Relaxed point defects in In3GaAs4 (P-43m)

Each is one defect in a periodic cell, named by the atoms that it adds and removes. Nearby atoms may have rearranged, and its site needn't be the most stable one. Unless it was free, the lattice is the bulk crystal's, which may come from another functional.

One interstitial H atom (As16Ga4HIn12), relaxed in r2SCAN+rVV10 with the lattice free:
33
Lattice="6.0144 6.0144 5.9696 -5.9695 6.0144 -6.0144 -6.0144 5.9696 6.0144" pbc="T T T"
In -5.883 8.91 -2.928
As -4.502 4.58 -1.464
As -7.385 7.396 -1.413
As -10.543 10.555 -1.414
Ga -5.948 5.977 0.005
In -8.926 9.014 -0.014
In -2.93 9.032 -0.028
H -0.77 5.186 0.797
As -4.502 7.447 1.402
As -7.372 10.568 1.404
As -1.357 10.593 1.384
As -4.529 13.411 1.397
As -1.712 4.244 1.739
In -2.912 12.011 2.939
In -5.959 8.995 2.965
In 0.055 9.032 2.957
In -8.944 11.981 2.965
In -3.06 6.042 3.087
As 1.491 4.58 4.529
As -7.39 7.423 4.55
As -1.375 7.447 4.529
As -4.456 10.542 4.483
As -7.397 13.484 4.483
Ga -5.75 12.189 5.777
In 2.955 8.91 5.91
Ga -5.993 5.977 6.02
Ga 0.022 5.977 5.975
In -2.938 8.995 5.986
As -4.523 7.423 7.417
As -1.377 10.568 7.399
As -4.456 13.484 7.424
In 0.041 9.014 8.953
In -2.938 11.981 8.971

One interstitial Al atom (AlAs32Ga8In24), relaxed in r2SCAN+rVV10 with the lattice free:
65
Lattice="12.0157 0 0 0 12.0258 0 0 0 12.0258" pbc="T T T"
As 1.428 1.429 1.426
As 7.435 1.433 1.43
As 4.596 4.541 1.39
As 10.552 4.567 1.432
As 7.445 7.45 1.432
As 1.386 7.476 1.39
As 4.554 10.588 1.426
As 10.562 10.584 1.43
In 2.991 6.009 2.838
In 6.007 2.997 2.994
In 11.977 2.971 2.969
In 8.999 6.008 2.987
In 6.021 9.046 2.969
In 11.99 9.02 2.994
In 2.991 12.021 2.979
In 8.999 12.021 2.991
As 4.596 1.393 4.538
As 7.46 4.55 4.548
As 10.538 7.467 4.548
As 1.386 10.624 4.538
As 10.552 1.435 4.565
As 1.454 4.567 4.565
As 4.528 7.45 4.565
As 7.445 10.582 4.565
In 2.991 2.841 6.006
In 8.999 2.99 6.006
Al 2.991 6.009 6.006
Ga 6.094 6.009 6.006
Ga 11.904 6.008 6.006
In 8.999 9.027 6.006
In 2.991 9.176 6.006
Ga 6.034 12.021 6.006
Ga 11.964 12.021 6.006
As 7.445 1.435 7.447
As 4.528 4.567 7.447
As 1.454 7.45 7.447
As 10.552 10.582 7.447
As 1.386 1.393 7.473
As 10.538 4.55 7.464
As 7.46 7.467 7.464
As 4.596 10.624 7.473
In 6.021 2.971 9.043
In 11.99 2.997 9.017
In 8.999 6.009 9.024
In 6.007 9.02 9.017
In 11.977 9.046 9.043
In 2.991 12.021 9.032
In 8.999 12.021 9.02
In 2.991 6.009 9.173
As 4.554 1.429 10.585
As 10.562 1.433 10.582
As 1.386 4.541 10.621
As 7.445 4.567 10.579
As 10.552 7.45 10.579
As 4.596 7.476 10.621
As 1.428 10.588 10.585
As 7.435 10.584 10.582
In 2.991 2.982 12.019
In 8.999 2.994 12.019
Ga 6.034 6.009 12.019
Ga 11.964 6.009 12.019
In 2.991 9.035 12.019
In 8.999 9.023 12.019
Ga 5.998 12.021 12.019
Ga 12 12.021 12.019

One interstitial B atom (As32BGa8In24, net moment 0.5 μB), relaxed in r2SCAN+rVV10 with the lattice free:
65
Lattice="11.8996 0 -0.0179 0 12.202 -0.0001 -0.0179 0.0001 11.8996" pbc="T T T"
In 8.922 9.224 0
As 10.453 4.662 1.333
As 1.478 7.556 1.306
As 7.444 1.433 1.45
As 1.423 1.475 1.431
As 4.55 4.634 1.386
As 7.38 7.599 1.386
As 4.518 10.794 1.418
As 10.505 10.784 1.429
In 11.869 9.01 2.816
In 5.949 3.02 2.926
In 0.072 3.215 2.881
In 8.902 6.089 2.907
In 3.036 6.167 2.9
In 5.994 9.224 2.928
In 2.926 0.002 3.01
In 9.085 0.08 3.09
As 1.554 10.39 4.382
As 4.505 1.475 4.513
As 7.328 4.662 4.458
As 1.472 4.759 4.464
As 10.451 7.529 4.457
As 4.63 7.556 4.458
As 7.424 10.784 4.51
As 10.579 1.807 4.585
Ga 5.956 0.019 5.921
B 0.007 1.119 5.929
In 3.055 3.215 5.864
Ga 0.007 6.135 5.929
Ga 5.956 6.093 5.921
In 8.81 9.01 5.875
Ga 0.007 11.352 5.929
In 8.858 3.215 5.977
In 3.102 9.01 5.966
As 7.408 1.475 7.328
As 1.333 1.807 7.256
As 4.489 10.784 7.331
As 4.585 4.662 7.383
As 10.441 4.759 7.377
As 1.461 7.529 7.384
As 7.283 7.556 7.383
As 10.359 10.39 7.459
In 8.986 0.002 8.831
In 2.828 0.08 8.751
In 5.964 3.02 8.915
In 3.011 6.089 8.934
In 8.877 6.167 8.941
In 5.918 9.224 8.913
In 11.841 3.215 8.96
In 0.044 9.01 9.025
As 4.468 1.433 10.391
As 10.49 1.475 10.41
As 1.408 10.784 10.411
As 7.395 10.794 10.423
As 7.363 4.634 10.455
As 1.46 4.662 10.508
As 4.533 7.599 10.455
As 10.434 7.556 10.535
In 2.99 9.224 11.841
Ga -0.002 0.019 11.879
Ga 5.947 0.018 11.87
In 2.992 3.02 11.887
In 8.903 3.02 11.854
Ga -0.002 6.093 11.879
Ga 5.947 6.116 11.87

One interstitial He atom (As32Ga8HeIn24), relaxed in r2SCAN+rVV10 with the lattice free:
65
Lattice="11.9535 0 0 0 11.9535 0 0 0 11.9535" pbc="T T T"
In 8.983 8.95 -0.001
As 1.431 1.398 1.413
As 7.429 1.414 1.429
As 4.581 4.548 1.413
As 10.537 4.532 1.429
As 1.447 7.396 1.429
As 7.429 7.396 1.43
As 4.565 10.504 1.429
As 10.537 10.504 1.43
In 0.008 2.973 2.988
He 3.006 2.973 2.988
In 6.005 2.973 2.988
In 3.006 5.972 2.988
In 8.983 5.963 2.988
In 0.016 8.95 2.988
In 5.996 8.95 2.988
In 3.006 11.928 2.988
In 8.983 11.936 2.988
As 10.537 1.414 4.547
As 7.429 4.532 4.547
As 4.565 7.396 4.547
As 10.537 7.396 4.546
As 1.447 10.504 4.547
As 7.429 10.504 4.546
As 4.581 1.398 4.563
As 1.431 4.548 4.563
In 3.006 2.973 5.986
In 8.983 2.973 5.978
Ga 0.008 5.971 5.986
Ga 5.996 5.963 5.977
In 3.006 8.95 5.978
In 8.983 8.95 5.976
Ga 0.017 11.937 5.977
Ga 6.004 11.929 5.986
As 1.447 1.414 7.411
As 7.429 1.415 7.41
As 4.565 4.532 7.411
As 10.537 4.531 7.41
As 1.448 7.396 7.41
As 7.426 7.393 7.408
As 4.564 10.504 7.41
As 10.539 10.506 7.408
In 0.016 2.973 8.964
In 5.996 2.973 8.964
In 3.006 5.963 8.964
In 8.983 5.962 8.964
In 0.018 8.95 8.964
In 5.995 8.95 8.964
In 3.006 11.936 8.964
In 8.983 11.938 8.964
As 4.565 1.414 10.518
As 10.537 1.415 10.519
As 1.447 4.532 10.518
As 7.429 4.531 10.519
As 4.564 7.396 10.519
As 10.539 7.393 10.521
As 1.448 10.504 10.519
As 7.426 10.506 10.521
In 3.006 2.973 11.943
Ga 6.004 5.971 11.943
Ga 0.008 11.929 11.943
In 8.983 2.973 11.951
Ga 0.017 5.963 11.952
In 3.006 8.95 11.951
Ga 5.996 11.937 11.952

One interstitial Be atom (As32BeGa8In24, net moment 0.7 μB), relaxed in r2SCAN+rVV10 with the lattice free:
65
Lattice="11.9953 0 0 0 11.9953 0 0 0 11.9791" pbc="T T T"
In 3.01 2.991 0.005
In 9.014 3.005 0.035
In 2.995 8.981 0.035
In 8.999 8.996 0.005
Ga 6.004 11.991 0.012
As 1.466 1.403 1.421
As 4.597 4.534 1.421
As 7.412 7.453 1.421
As 10.542 10.584 1.421
As 7.444 1.436 1.452
As 10.633 4.625 1.531
As 1.375 7.362 1.531
As 4.565 10.551 1.452
In 0.007 2.869 3.012
In 6.004 2.979 3.012
Be 0.007 5.993 3.012
In 3.131 5.993 3.012
In 8.878 5.993 3.012
In 6.004 9.008 3.012
In 0.007 9.118 3.012
In 3.021 11.991 3.012
In 8.988 11.991 3.012
As 1.375 4.625 4.492
As 10.633 7.362 4.492
As 4.564 1.436 4.571
As 10.542 1.403 4.602
As 7.412 4.534 4.602
As 4.597 7.453 4.602
As 1.466 10.584 4.602
As 7.444 10.551 4.571
In 2.995 3.005 5.988
In 8.999 2.991 6.019
Ga 6.004 5.993 6.03
In 3.01 8.996 6.019
In 9.014 8.981 5.988
Ga 0.007 11.991 6.03
Ga 6.004 11.991 6.012
Ga 0.007 5.993 6.092
As 1.444 1.44 7.437
As 7.439 1.431 7.443
As 4.56 4.556 7.437
As 7.449 7.43 7.437
As 10.565 10.546 7.437
As 4.569 10.556 7.443
As 10.55 4.542 7.461
As 1.458 7.445 7.461
In 0.007 2.984 9.001
In 6.004 2.99 9.001
In 3.016 5.993 9.001
In 8.993 5.993 9.001
In 0.007 9.003 9.001
In 6.004 8.997 9.001
In 3.01 11.991 9.001
In 8.999 11.991 9.001
As 1.458 4.542 10.541
As 10.55 7.445 10.541
As 4.569 1.431 10.559
As 10.565 1.44 10.565
As 7.449 4.556 10.565
As 4.56 7.43 10.565
As 1.444 10.546 10.565
As 7.439 10.556 10.559
Ga 0.007 5.993 11.911
Ga 6.004 5.993 11.972
Ga 0.007 11.991 11.972

One interstitial Ni atom (As32Ga8In24Ni), relaxed in r2SCAN+rVV10 with the lattice free:
65
Lattice="11.957 -0.0284 -0.0284 -0.0285 11.97 0 -0.0285 0 11.97" pbc="T T T"
As 1.446 1.417 1.414
As 7.386 1.412 1.409
As 4.544 4.521 1.38
As 10.531 4.501 1.411
As 1.381 7.417 1.414
As 7.409 7.353 1.378
As 4.514 10.508 1.4
As 10.486 10.506 1.395
In 2.991 5.988 2.892
In 5.984 8.933 2.898
In 8.958 -0.022 2.951
In 0.053 2.992 2.989
In 5.951 2.979 2.976
In 8.972 5.938 2.952
In 11.913 8.945 2.957
In 2.956 11.929 2.966
As 4.544 1.383 4.518
As 10.531 1.414 4.498
As 7.422 4.512 4.51
As 10.491 7.389 4.52
As 4.494 7.474 4.521
As 1.37 10.545 4.537
As 7.373 10.49 4.501
As 1.456 4.591 4.588
Ni 3.729 5.42 5.417
In 8.972 2.955 5.935
Ga 5.994 5.936 5.933
In 8.915 8.933 5.945
Ga 5.936 11.912 5.938
Ga 11.889 11.933 5.942
In 2.991 2.895 5.985
Ga 11.92 5.963 5.961
In 2.916 8.988 5.966
As 7.409 1.381 7.35
As 1.381 1.417 7.414
As 10.491 4.523 7.386
As 1.389 7.421 7.418
As 7.349 7.387 7.384
As 4.491 10.522 7.396
As 10.464 10.496 7.379
As 4.494 4.524 7.471
In 5.984 2.901 8.93
In 11.913 2.96 8.943
In 8.915 5.948 8.93
In 5.91 8.947 8.944
In 11.897 8.942 8.939
In 8.913 11.925 8.944
In 2.916 5.969 8.985
In 2.925 11.948 8.954
As 4.514 1.403 10.505
As 10.486 1.398 10.503
As 1.37 4.54 10.542
As 7.373 4.504 10.487
As 4.491 7.399 10.52
As 10.464 7.382 10.493
As 1.368 10.529 10.526
As 7.344 10.505 10.502
In 2.956 2.969 11.926
In 8.929 2.954 11.946
Ga 5.936 5.941 11.909
Ga 11.889 5.945 11.93
In 8.913 8.947 11.923
In 2.925 8.957 11.945
Ga 5.915 11.943 11.94
Ga 11.891 11.935 11.932
